Relaxed structures: Pm-3m SrTiO3(110) on R-3m TlSbTe2(01-12)

5 cells of SrTiO3(110) on 3 of TlSbTe2(01-12), with [1-1-2] along [20-2-1]; the film is strained by +4.2% and −2.8% in the plane and −0.3% along its normal. The learned potential PET-MAD placed the film on the substrate, for up to three pairs of terminations. DFT then relaxed up to 6 Å on each side of the interface, with the rest of the substrate held and the rest of the film rigid, and the same atoms of each slab alone.

The interface (105 O, 21 Sb, 35 Sr, 42 Te, 35 Ti and 21 Tl atoms), relaxed in r2SCAN+rVV10:
259
Lattice="4.4486 8.1693 0 -8.8971 8.1693 0 0 0 60.48" pbc="T T F"
Te -4.446 6.132 7.451
Te 0.003 6.132 7.451
Te -4.446 14.302 7.451
Tl -0.001 0.828 9.062
Tl -4.45 8.998 9.062
Tl -0.001 8.998 9.062
Sb -2.211 5.195 9.16
Sb 2.237 5.195 9.16
Sb -2.211 13.364 9.16
Te -6.674 7.419 10.997
Te -2.226 7.419 10.997
Te 2.223 7.419 10.997
Te 0.003 3.737 11.082
Te -4.445 11.906 11.082
Te 0.003 11.906 11.082
Tl -2.219 2.134 12.872
Sb -4.447 6.05 12.877
Sb 0.002 6.05 12.877
Tl -6.668 10.303 12.872
Tl -2.219 10.303 12.872
Sb -4.447 14.22 12.877
Te -2.224 4.973 14.65
Te 2.224 4.973 14.65
Te -2.224 13.142 14.65
Te 0 0.465 14.79
Te -4.449 8.634 14.79
Te 0 8.634 14.79
Tl 0 3.324 16.549
Sb -6.673 7.409 16.549
Sb -2.224 7.409 16.549
Sb 2.224 7.409 16.549
Tl -4.449 11.494 16.549
Tl 0 11.494 16.549
Te -4.449 6.184 18.307
Te 0 6.184 18.307
Te -4.449 14.353 18.307
Te -6.673 9.845 18.447
Te -2.224 9.845 18.447
Te 2.224 9.845 18.447
Sb 0 0.451 20.206
Tl -2.224 4.536 20.206
Tl 2.224 4.536 20.206
Sb -4.449 8.62 20.206
Sb 0 8.62 20.206
Tl -2.224 12.705 20.206
Te -6.673 7.395 21.965
Te -2.224 7.395 21.965
Te 2.224 7.395 21.965
Te 0 2.887 22.105
Te -4.449 11.057 22.105
Te 0 11.057 22.105
Tl -4.449 5.747 23.863
Tl 0 5.747 23.863
Sb -6.673 9.832 23.863
Sb -2.224 9.831 23.863
Sb 2.224 9.831 23.863
Tl -4.449 13.916 23.863
Te 0 0.437 25.622
Te -4.449 8.606 25.622
Te 0 8.606 25.622
Te -2.224 4.098 25.762
Te 2.224 4.098 25.762
Te -2.224 12.268 25.762
Sb -0.074 2.87 27.359
Tl 2.291 6.828 27.495
Tl -6.651 6.878 27.469
Tl -2.366 6.897 27.579
Sb -4.337 11.012 27.629
Sb -0.184 11.025 27.619
Te -2.217 9.709 29.241
Te 2.241 9.772 29.21
Te -0.02 5.237 29.355
Te -6.604 9.782 29.372
Te -4.607 5.311 29.466
Te -4.438 13.451 29.498
Sb 2.18 4.048 30.808
Sb -2.326 3.75 31.055
Tl -6.273 7.136 31.476
Tl 3.337 8.023 32.056
Sb -2.25 10.989 32.235
Tl -0.624 6.65 32.353
Te 0.333 9.894 32.584
Te -0.148 2.8 32.677
Te -3.349 8.277 32.677
O -1.83 11.856 34.104
O -2.184 5.303 34.27
O 1.391 6.855 34.341
O -4.924 10.392 34.296
O -8.315 8.359 34.408
O -4.838 5.917 35.249
Sr -5.911 8.32 35.278
Ti -0.029 1.537 35.384
Sr -3.247 3.374 35.424
Sr 0.2 4.948 35.432
Ti -2.749 6.547 35.362
Ti 0.841 8.148 35.426
O 2.431 9.2 35.389
O -1.148 7.58 35.454
O -7.381 10.785 35.539
Ti -5.435 11.475 35.53
O -3.985 12.707 35.484
Ti -1.976 13.121 35.481
Sr -2.425 9.876 35.555
Sr -5.172 14.839 35.575
O -0.099 9.713 36.646
O -1.05 3.148 36.683
O 2.421 4.799 36.665
O -3.751 8.024 36.664
O -2.708 14.615 36.656
O -1.457 12.078 36.841
O -2.377 5.582 36.903
O 0.302 0.655 36.994
O 1.286 7.272 36.971
O -4.887 10.527 36.983
O -3.391 3.447 38.185
Ti -1.508 4.195 38.156
O 0.147 5.104 38.172
Sr -4.617 5.838 38.185
Ti 2.045 5.823 38.186
Ti -7.71 7.484 38.161
Sr -1.06 7.451 38.182
O -6.053 8.383 38.197
Ti -4.171 9.076 38.177
Sr 2.517 9.123 38.199
O -2.44 9.905 38.173
Sr -7.305 10.729 38.191
Ti -0.585 10.698 38.172
O -5.117 14.793 38.183
Sr -3.717 12.38 38.257
O -0.877 2.977 39.502
O -3.561 7.861 39.506
O 0.03 9.499 39.493
O -6.24 12.752 39.502
O -2.632 14.414 39.503
O -2.244 5.429 39.591
O 1.343 7.047 39.607
O -8.46 8.669 39.61
O -4.865 10.323 39.611
O -1.359 11.957 39.556
Ti -0.202 1.745 40.926
Sr -3.316 3.379 40.926
Sr 0.242 5.013 40.926
O -4.651 5.83 40.926
Ti -2.872 6.647 40.926
O -1.092 7.463 40.926
Sr -5.986 8.28 40.926
Ti 0.687 8.28 40.926
O 2.467 9.097 40.926
Sr -2.427 9.914 40.926
O -7.32 10.731 40.926
Ti -5.541 11.548 40.926
O -3.761 12.365 40.926
Ti -1.982 13.182 40.926
Sr -5.096 14.816 40.926
O -0.87 2.97 42.302
O -2.204 5.421 42.302
O 1.355 7.055 42.302
O -3.539 7.872 42.302
O -8.432 8.689 42.302
O 0.02 9.506 42.302
O -4.873 10.323 42.302
O -1.315 11.957 42.302
O -6.208 12.774 42.302
O -2.649 14.407 42.302
O -3.316 3.379 43.678
Ti -1.537 4.196 43.678
O 0.242 5.013 43.678
Sr -4.651 5.83 43.678
Ti 2.022 5.83 43.678
Ti -7.765 7.464 43.678
Sr -1.092 7.463 43.678
O -5.986 8.28 43.678
Ti -4.206 9.097 43.678
Sr 2.467 9.097 43.678
O -2.427 9.914 43.678
Sr -7.32 10.731 43.678
Ti -0.647 10.731 43.678
Sr -3.761 12.365 43.678
O -5.096 14.816 43.678
O -0.87 2.97 45.054
O -2.204 5.421 45.054
O 1.355 7.055 45.054
O -3.539 7.872 45.054
O -8.432 8.689 45.054
O 0.02 9.506 45.054
O -4.873 10.323 45.054
O -1.315 11.957 45.054
O -6.208 12.774 45.054
O -2.649 14.407 45.054
Ti -0.202 1.745 46.43
Sr -3.316 3.379 46.43
Sr 0.242 5.013 46.43
O -4.651 5.83 46.43
Ti -2.872 6.647 46.43
O -1.092 7.463 46.43
Sr -5.986 8.28 46.43
Ti 0.687 8.28 46.43
O 2.467 9.097 46.43
Sr -2.427 9.914 46.43
O -7.32 10.731 46.43
Ti -5.541 11.548 46.43
O -3.761 12.365 46.43
Ti -1.982 13.182 46.43
Sr -5.096 14.816 46.43
O -0.87 2.97 47.806
O -2.204 5.421 47.806
O 1.355 7.055 47.806
O -3.539 7.872 47.806
O -8.432 8.689 47.806
O 0.02 9.506 47.806
O -4.873 10.323 47.806
O -1.315 11.957 47.806
O -6.208 12.774 47.806
O -2.649 14.407 47.806
Sr -4.572 5.802 49.15
Sr -1.013 7.436 49.15
Sr 2.546 9.07 49.15
Sr -7.241 10.704 49.15
Sr -3.682 12.338 49.15
O -3.342 3.395 49.187
Ti -1.467 4.146 49.192
O 0.217 5.029 49.187
Ti 2.092 5.78 49.192
Ti -7.695 7.414 49.192
O -6.011 8.297 49.187
Ti -4.136 9.048 49.192
O -2.453 9.93 49.187
Ti -0.577 10.682 49.192
O -5.122 14.832 49.187
O -2.277 5.578 50.421
O 1.282 7.212 50.421
O -8.505 8.845 50.421
O -4.946 10.479 50.421
O -1.387 12.113 50.421
O -1.015 3.106 50.674
O 2.544 4.74 50.674
O -3.684 8.007 50.674
O -0.125 9.641 50.674
O -2.794 14.543 50.674
Sr -3.305 3.29 51.906
Sr 0.253 4.923 51.906
Sr -5.975 8.191 51.906
Sr -2.416 9.825 51.906
Sr -5.085 14.727 51.906
Ti -0.022 1.509 51.971
Ti -2.691 6.411 51.971
Ti 0.867 8.045 51.971
Ti -5.361 11.313 51.971
Ti -1.802 12.946 51.971
O -4.74 5.971 52.09
O -1.181 7.605 52.09
O 2.378 9.238 52.09
O -7.409 10.872 52.09
O -3.85 12.506 52.09
O -2.109 5.137 53.001
O 1.449 6.771 53.001
O -8.337 8.405 53.001
O -4.779 10.039 53.001
O -1.22 11.673 53.001

The strained slab of Pm-3m SrTiO3(110) alone (105 O, 35 Sr and 35 Ti atoms), relaxed in r2SCAN+rVV10:
175
Lattice="4.4486 8.1693 0 -8.8971 8.1693 0 0 0 32" pbc="T T F"
O -2.135 5.192 6.695
O 1.424 6.826 6.695
O -8.363 8.459 6.695
O -4.804 10.093 6.694
O -1.245 11.727 6.695
O 1.469 2.736 7.619
O -4.759 6.003 7.62
O -1.201 7.637 7.619
O 2.359 9.271 7.62
O -3.87 12.538 7.62
Ti -0.052 1.558 7.73
Ti -2.721 6.46 7.73
Ti 0.837 8.094 7.73
Ti -5.391 11.361 7.73
Ti -1.832 12.995 7.73
Sr -3.327 3.336 7.753
Sr 0.232 4.97 7.753
Sr -5.996 8.238 7.754
Sr -2.437 9.871 7.753
Sr -5.106 14.773 7.753
O -1.038 3.159 8.974
O 2.521 4.793 8.974
O -3.707 8.06 8.974
O -0.149 9.694 8.973
O -2.818 14.596 8.973
O 0.362 0.724 9.283
O -2.307 5.625 9.283
O 1.25 7.259 9.283
O -4.978 10.526 9.283
O -1.418 12.161 9.283
O -3.366 3.436 10.477
Ti -1.481 4.177 10.475
O 0.193 5.069 10.477
Sr -4.597 5.835 10.528
Ti 2.078 5.811 10.475
Ti -7.709 7.444 10.475
Sr -1.038 7.469 10.528
O -6.035 8.337 10.477
Ti -4.15 9.078 10.475
Sr 2.521 9.102 10.528
O -2.476 9.971 10.477
Sr -7.266 10.736 10.528
Ti -0.592 10.712 10.475
Sr -3.707 12.37 10.528
O -5.145 14.873 10.476
O -0.865 2.97 11.813
O -3.534 7.871 11.813
O 0.025 9.505 11.813
O -6.203 12.773 11.813
O -2.644 14.406 11.813
O -2.221 5.417 11.915
O 1.338 7.051 11.915
O -8.449 8.685 11.915
O -4.89 10.319 11.915
O -1.331 11.953 11.915
Ti -0.19 1.745 13.241
Sr -3.304 3.379 13.241
Sr 0.255 5.013 13.241
O -4.639 5.83 13.241
Ti -2.859 6.646 13.241
O -1.08 7.463 13.241
Sr -5.973 8.28 13.241
Ti 0.7 8.28 13.241
O 2.479 9.097 13.241
Sr -2.415 9.914 13.241
O -7.308 10.731 13.241
Ti -5.529 11.548 13.241
O -3.749 12.365 13.241
Ti -1.97 13.182 13.241
Sr -5.084 14.816 13.241
O -0.857 2.97 14.617
O -2.192 5.421 14.617
O 1.367 7.055 14.617
O -3.527 7.872 14.617
O -8.42 8.689 14.617
O 0.032 9.506 14.617
O -4.861 10.323 14.617
O -1.302 11.956 14.617
O -6.196 12.774 14.617
O -2.637 14.407 14.617
O -3.304 3.379 15.993
Ti -1.525 4.196 15.993
O 0.255 5.013 15.993
Sr -4.639 5.83 15.993
Ti 2.034 5.83 15.993
Ti -7.753 7.463 15.993
Sr -1.08 7.463 15.993
O -5.973 8.28 15.993
Ti -4.194 9.097 15.993
Sr 2.479 9.097 15.993
O -2.415 9.914 15.993
Sr -7.308 10.731 15.993
Ti -0.635 10.731 15.993
Sr -3.749 12.365 15.993
O -5.084 14.816 15.993
O -0.857 2.97 17.369
O -2.192 5.421 17.369
O 1.367 7.055 17.369
O -3.527 7.872 17.369
O -8.42 8.689 17.369
O 0.032 9.506 17.369
O -4.861 10.323 17.369
O -1.302 11.956 17.369
O -6.196 12.774 17.369
O -2.637 14.407 17.369
Ti -0.19 1.745 18.745
Sr -3.304 3.379 18.745
Sr 0.255 5.013 18.745
O -4.639 5.83 18.745
Ti -2.859 6.646 18.745
O -1.08 7.463 18.745
Sr -5.973 8.28 18.745
Ti 0.7 8.28 18.745
O 2.479 9.097 18.745
Sr -2.415 9.914 18.745
O -7.308 10.731 18.745
Ti -5.529 11.548 18.745
O -3.749 12.365 18.745
Ti -1.97 13.182 18.745
Sr -5.084 14.816 18.745
O -0.857 2.97 20.121
O -2.192 5.421 20.121
O 1.367 7.055 20.121
O -3.527 7.872 20.121
O -8.42 8.689 20.121
O 0.032 9.506 20.121
O -4.861 10.323 20.121
O -1.302 11.956 20.121
O -6.196 12.774 20.121
O -2.637 14.407 20.121
O -3.33 3.395 21.503
Ti -1.455 4.146 21.508
O 0.229 5.029 21.503
Sr -4.56 5.802 21.465
Ti 2.104 5.78 21.508
Ti -7.683 7.414 21.508
Sr -1.001 7.436 21.465
O -5.999 8.296 21.503
Ti -4.124 9.048 21.508
Sr 2.558 9.07 21.465
O -2.44 9.93 21.503
Sr -7.229 10.704 21.465
Ti -0.565 10.682 21.508
Sr -3.67 12.338 21.465
O -5.109 14.832 21.503
O -2.265 5.578 22.736
O 1.294 7.211 22.736
O -8.493 8.845 22.736
O -4.934 10.479 22.736
O -1.375 12.113 22.736
O -1.002 3.106 22.989
O 2.556 4.739 22.989
O -3.672 8.007 22.989
O -0.113 9.641 22.989
O -2.782 14.543 22.989
Sr -3.293 3.29 24.221
Sr 0.266 4.923 24.221
Sr -5.962 8.191 24.221
Sr -2.404 9.825 24.221
Sr -5.073 14.727 24.221
Ti -0.01 1.509 24.287
Ti -2.679 6.411 24.287
Ti 0.88 8.045 24.287
Ti -5.348 11.313 24.287
Ti -1.789 12.946 24.287
O -4.728 5.971 24.405
O -1.169 7.604 24.405
O 2.39 9.238 24.405
O -7.397 10.872 24.405
O -3.838 12.506 24.405
O -2.097 5.137 25.317
O 1.462 6.771 25.317
O -8.325 8.405 25.317
O -4.766 10.039 25.317
O -1.207 11.673 25.317
